Relaxed surfaces of La2LiBiO6 (P21/c)

Miller indices refer to the conventional cell with roughly a = 5.7 Å, b = 6.0 Å, c = 9.9 Å, beta = 124.6°. A slab's termination, or an adsorbate's site, needn't be the most stable one. Unless it was free, the lattice is the bulk crystal's, which may come from another functional.

A (001) slab (8 Bi, 16 La, 8 Li and 48 O atoms), relaxed in r2SCAN with the first 36 atoms held:
80
Lattice="8.2178 0 0 0.3249 8.2114 0 0 0 31.9106" pbc="T T F"
O 4.664 2.046 12.318
O 0.718 6.152 12.318
O 2.049 0.377 12.361
O 6.32 4.483 12.361
O 7.686 0.216 13.891
La 2.5 2.16 13.931
La 6.483 2.291 13.912
O 3.739 4.322 13.891
La 6.771 6.266 13.931
La 2.537 6.396 13.912
O 0.475 3.444 13.952
O 4.746 7.55 13.952
O 2.184 0.352 15.525
O 4.684 1.911 15.482
O 6.455 4.458 15.525
O 0.737 6.016 15.482
Bi 0.241 4.024 15.955
Li 4.349 4.024 15.955
Li 0.403 8.13 15.955
Bi 4.512 8.13 15.955
O 7.962 2.033 16.429
O 2.244 3.591 16.385
O 4.015 6.138 16.429
O 6.515 7.697 16.385
O 3.953 0.499 17.959
La 6.162 1.653 17.999
La 1.928 1.783 17.979
O 4.959 3.727 18.02
O 8.224 4.605 17.959
La 2.216 5.758 17.999
La 6.199 5.889 17.979
O 1.013 7.833 18.02
O 2.378 3.566 19.549
O 6.65 7.672 19.549
O 7.981 1.897 19.593
O 4.034 6.003 19.593
Bi 4.436 7.991 7.425
Li 7.749 0.114 8.238
O 6.313 7.803 8.319
O 7.665 1.908 8.512
O 3.978 6.352 8.543
O 0.994 4.475 8.598
O 3.539 1.186 8.817
La 1.363 2.273 9.57
La 5.885 1.723 9.808
O 8.301 4.614 9.756
La 6.146 5.947 9.844
O 0.895 7.897 9.828
O 4.925 3.901 9.91
La 2.183 5.939 10.005
O 2.3 3.722 11.401
O 6.539 7.728 11.409
O 7.828 1.997 11.476
O 4.032 6.134 11.562
Bi 0.039 0.002 11.857
Bi 4.312 4.073 11.89
Li 0.281 4.096 12.022
Li 4.558 8.114 12.122
Li 0.194 4.041 19.788
Li 4.472 8.059 19.889
Bi 0.44 8.082 20.021
Bi 4.388 3.941 20.053
O 0.72 6.021 20.349
O 4.818 1.946 20.435
O 2.128 0.222 20.509
O 6.432 4.427 20.502
La 2.57 6.215 21.906
O 7.72 0.043 22.001
La 6.76 2.22 22.102
O 3.857 4.258 22.083
La 6.824 6.207 22.066
O 4.67 7.54 22.154
La 3.064 1.67 22.341
O 0.888 2.757 23.094
O 3.758 7.68 23.313
O 4.981 2.035 23.399
O 0.774 5.803 23.367
O 6.657 4.351 23.591
Li 4.897 3.829 23.673
Bi 0.317 4.163 24.486

A (001) slab (8 Bi, 16 La, 8 Li and 48 O atoms), relaxed in r2SCAN with the first 28 atoms held:
80
Lattice="5.9246 0 0 0 11.3897 0 0 0 30.3809" pbc="T T F"
Li 2.962 2.678 12.361
Bi 0 5.526 12.361
Li 2.962 8.373 12.361
Bi 0 11.221 12.361
O 4.781 3.825 12.792
O 1.738 4.434 12.835
O 4.781 9.52 12.792
O 1.738 10.129 12.835
O 5.691 0.412 14.365
O 2.729 2.041 14.426
La 0.337 2.741 14.385
La 3.299 5.407 14.405
O 5.691 6.107 14.365
O 2.729 7.736 14.426
La 0.337 8.436 14.385
La 3.299 11.102 14.405
O 4.701 3.714 15.955
O 1.819 4.323 15.999
O 4.701 9.409 15.955
O 1.819 10.018 15.999
Bi 2.962 2.622 16.429
Li 0 5.47 16.429
Bi 2.962 8.317 16.429
Li 0 11.164 16.429
O 4.106 0.921 16.859
O 1.224 1.53 16.903
O 4.106 6.616 16.859
O 1.224 7.225 16.903
O 4.634 3.815 8.164
O 1.702 4.345 8.159
O 4.635 9.511 8.164
O 1.704 10.041 8.159
Li 5.805 5.431 8.345
Li 5.807 11.127 8.344
Bi 2.895 2.722 8.369
Bi 2.897 8.418 8.369
O 4.18 1.12 8.788
O 1.329 1.445 8.831
O 4.182 6.815 8.789
O 1.33 7.141 8.83
La 5.605 2.607 10.261
La 2.673 5.566 10.278
La 5.607 8.303 10.261
La 2.673 11.26 10.279
O 3.132 3.209 10.393
O 0.198 4.984 10.37
O 3.133 8.903 10.393
O 0.199 10.679 10.369
O 4.149 0.874 11.96
O 1.102 1.559 12.013
O 4.146 6.565 11.967
O 1.102 7.251 12.01
La 2.569 11.22 18.326
La 5.599 2.606 18.446
La 2.603 5.503 18.365
O 3.217 8.892 18.407
O 0.178 10.419 18.401
O 3.201 3.213 18.461
La 5.546 8.033 18.506
O 0.303 4.908 18.624
O 4.057 0.601 20.118
O 1.079 1.329 20.075
O 3.98 6.491 20.091
Li 2.795 8.432 20.138
Bi 5.854 10.995 20.355
O 1.242 7.168 20.526
O 1.728 9.98 20.741
Bi 5.873 5.276 20.789
O 4.75 9.231 20.771
Li 3.38 2.323 20.862
O 5.045 3.229 20.892
O 1.766 4.331 21.807
La 3.057 6.277 22.263
La 3.24 10.77 22.327
La 0.656 2.279 22.365
La 0.343 8.454 22.432
O 5.737 11.206 22.504
O 2.687 1.484 22.67
O 5.271 6.431 22.862
O 2.546 8.443 23.048

A (011) slab (6 Bi, 12 La, 6 Li and 36 O atoms), relaxed in r2SCAN with the first 22 atoms held:
60
Lattice="5.6949 0 0 -0.1126 10.064 0 0 0 30.0076" pbc="T T F"
Li 2.904 1.944 12.609
Li 0 6.976 12.609
O 4.659 3.047 13.32
La 2.966 5.125 13.54
O 3.541 0.137 13.636
O 1.147 8.394 13.826
O 3.939 7.313 13.877
O 0.637 5.444 14.013
La 0.175 0.49 14.085
O 1.757 2.666 14.332
Bi 0.056 3.687 15.004
Bi 2.847 8.719 15.004
O 4.05 4.709 15.675
La -0.062 6.885 15.923
O 5.17 1.931 15.994
O 1.868 0.062 16.13
O 4.548 9.045 16.182
O 2.267 7.238 16.372
La 2.841 2.25 16.468
O 1.148 4.328 16.688
Li 0.113 0.399 17.398
Li 2.904 5.431 17.398
Li 2.992 8.515 8.489
O 4.256 9.84 8.613
O 3.466 6.807 8.915
La 2.991 1.756 8.962
O 3.964 3.769 9.202
O 1.035 4.895 9.242
O 0.716 1.884 9.267
La 0.034 6.949 9.489
O 1.489 9.059 9.457
Bi 2.842 5.244 10.138
Bi 0.007 0.17 10.171
O 4.073 1.28 10.961
La 5.656 3.424 11.111
O 5.011 8.509 11.221
O 4.551 5.612 11.353
O 1.758 6.636 11.395
O 2.309 3.756 11.572
La 2.678 8.801 11.718
O 1.173 0.732 11.856
O 4.639 6.452 18.089
La 2.92 8.688 18.325
O 3.501 3.575 18.462
O 1.274 1.796 18.646
O 4.034 0.736 18.724
O 0.565 8.894 18.708
La 0.144 3.904 18.773
O 1.732 6.107 19.012
Bi 0.02 7.109 19.75
Bi 2.946 2.18 19.957
O 4.013 8.098 20.409
La 0.067 0.236 20.571
O 5.072 5.34 20.783
O 4.823 2.407 20.877
O 1.856 3.765 20.892
O 2.229 0.701 21.139
La 2.782 5.945 21.06
O 1.178 7.711 21.317
Li 0.103 3.772 21.627

A (11-3) slab (8 Bi, 16 La, 8 Li and 48 O atoms), relaxed in r2SCAN:
80
Lattice="8.2178 0 0 0.2468 11.6168 0 0 0 27.4857" pbc="T T F"
O 0.415 4.376 7.975
O 8.003 6.947 8.343
O 0.408 0.995 8.449
O 4.132 4.963 8.498
La 6.231 5.345 9.074
La 2.139 5.639 9.115
O 6.323 2.742 9.157
Bi 0.176 2.898 9.311
Li 4.313 3.081 9.548
O 2.195 8.129 9.511
Bi 8.343 8.558 9.472
O 6.439 9.436 9.469
La 6.634 0.201 9.71
Li 4.498 8.661 9.751
La 2.103 0.321 9.891
O 2.225 2.846 9.957
O 4.434 0.932 10.346
O 0.697 10.369 10.378
O 5.107 7.043 10.641
O 7.96 4.478 10.701
O 8.108 1.584 11.09
O 4.767 4.043 11.239
O 3.994 9.894 11.226
O 8.172 7.724 11.346
O 2.43 5.823 11.578
Li 0.209 5.818 12.118
La 2.184 8.478 12.106
Bi 4.439 5.836 12.229
O 6.569 11.114 12.208
Bi 4.305 0.051 12.271
O 2.295 0.672 12.319
La 6.189 8.667 12.27
La 2.556 3.141 12.389
La 6.703 3.132 12.363
Li 0.161 0.119 12.533
O 6.424 5.802 12.931
O 4.799 1.813 13.274
O 0.558 4.007 13.412
O 4.057 7.57 13.354
O 1.099 10.006 13.599
O 3.822 4.648 13.887
O 0.864 7.084 14.132
O 4.364 10.647 14.074
O 8.094 1.224 14.211
O 6.715 8.853 14.555
Li 4.513 2.918 14.953
La 2.365 11.513 15.097
La 6.436 11.522 15.123
O 2.38 2.365 15.167
Bi 0.369 2.987 15.215
La 6.95 5.987 15.216
O 6.57 3.54 15.277
Bi 0.482 8.818 15.257
La 2.737 6.176 15.379
Li 4.712 8.836 15.368
O 2.491 8.831 15.908
O 4.967 6.93 16.14
O 8.372 10.611 16.246
O 0.927 4.76 16.26
O 4.784 1.453 16.396
O 8.032 7.611 16.844
O 5.179 10.176 16.785
O 0.24 2.106 17.14
O 4.224 4.286 17.108
O 2.449 0.192 17.528
La 2.572 2.717 17.594
Li 0.423 5.993 17.735
La 6.258 2.836 17.776
Li 0.608 11.573 17.938
O 6.7 5.218 18.017
Bi 4.796 6.096 18.014
O 2.726 6.525 17.975
Bi 4.499 0.14 18.175
O 6.569 0.295 18.329
La 2.782 9.015 18.37
La 6.908 9.31 18.412
O 4.266 2.042 19.037
O 0.789 9.691 18.988
O 5.136 7.707 19.143
O 4.506 10.278 19.51

A (100) slab (6 Bi, 12 La, 6 Li and 36 O atoms), relaxed in r2SCAN:
60
Lattice="5.9246 0 0 0 9.8663 0 0 0 29.7271" pbc="T T F"
O 0.917 4.422 8.393
Li 2.751 4.78 8.404
O 1.895 8.999 8.722
O 3.919 3.541 9.1
La 0.414 6.839 9.138
La 2.591 1.584 9.22
O 4.887 8.601 9.344
O 0.244 1.495 9.384
O 2.786 6.271 9.504
Bi 5.854 3.465 9.925
Bi 3.059 8.232 10.197
O 5.641 5.368 10.827
O 3.206 0.356 11.021
O 1.712 3.11 11.118
La 5.666 0.094 11.342
O 1.233 7.973 11.324
La 3.321 4.902 11.493
O 4.833 2.757 11.695
O 4.056 7.546 11.893
Li 5.901 6.67 12.573
Li 3.079 1.649 12.667
O 1.17 0.733 13.204
O 1.782 5.567 13.246
La 0.362 3.378 13.501
O 4.247 0.346 13.644
La 2.644 8.378 13.613
O 4.716 5.209 13.713
O 2.749 3.023 14.201
O 0.262 7.996 14.239
Bi 0.01 0.128 14.847
Bi 2.972 5.005 14.88
O 5.712 2.11 15.526
O 3.225 7.004 15.488
O 1.754 9.791 16.014
O 1.285 4.787 16.084
La 5.606 6.622 16.115
La 3.324 1.755 16.226
O 4.133 4.4 16.524
O 4.745 9.432 16.482
Li 0.117 3.484 17.06
Li 2.939 8.329 17.154
O 1.093 7.454 17.834
O 1.871 2.376 18.032
La 0.359 0.231 18.235
La 2.704 5.039 18.385
O 4.195 7.027 18.404
O 4.674 2.023 18.609
O 0.244 4.777 18.707
O 2.679 9.631 18.9
Bi 0.097 6.768 19.53
Bi 2.891 1.669 19.802
O 5.748 8.728 20.223
O 3.206 3.638 20.343
O 1.925 6.399 20.383
La 5.553 3.549 20.507
O 0.957 1.593 20.627
La 3.376 8.16 20.589
O 4.857 6.001 21.005
Li 5.713 0.353 21.323
O 3.879 0.711 21.334
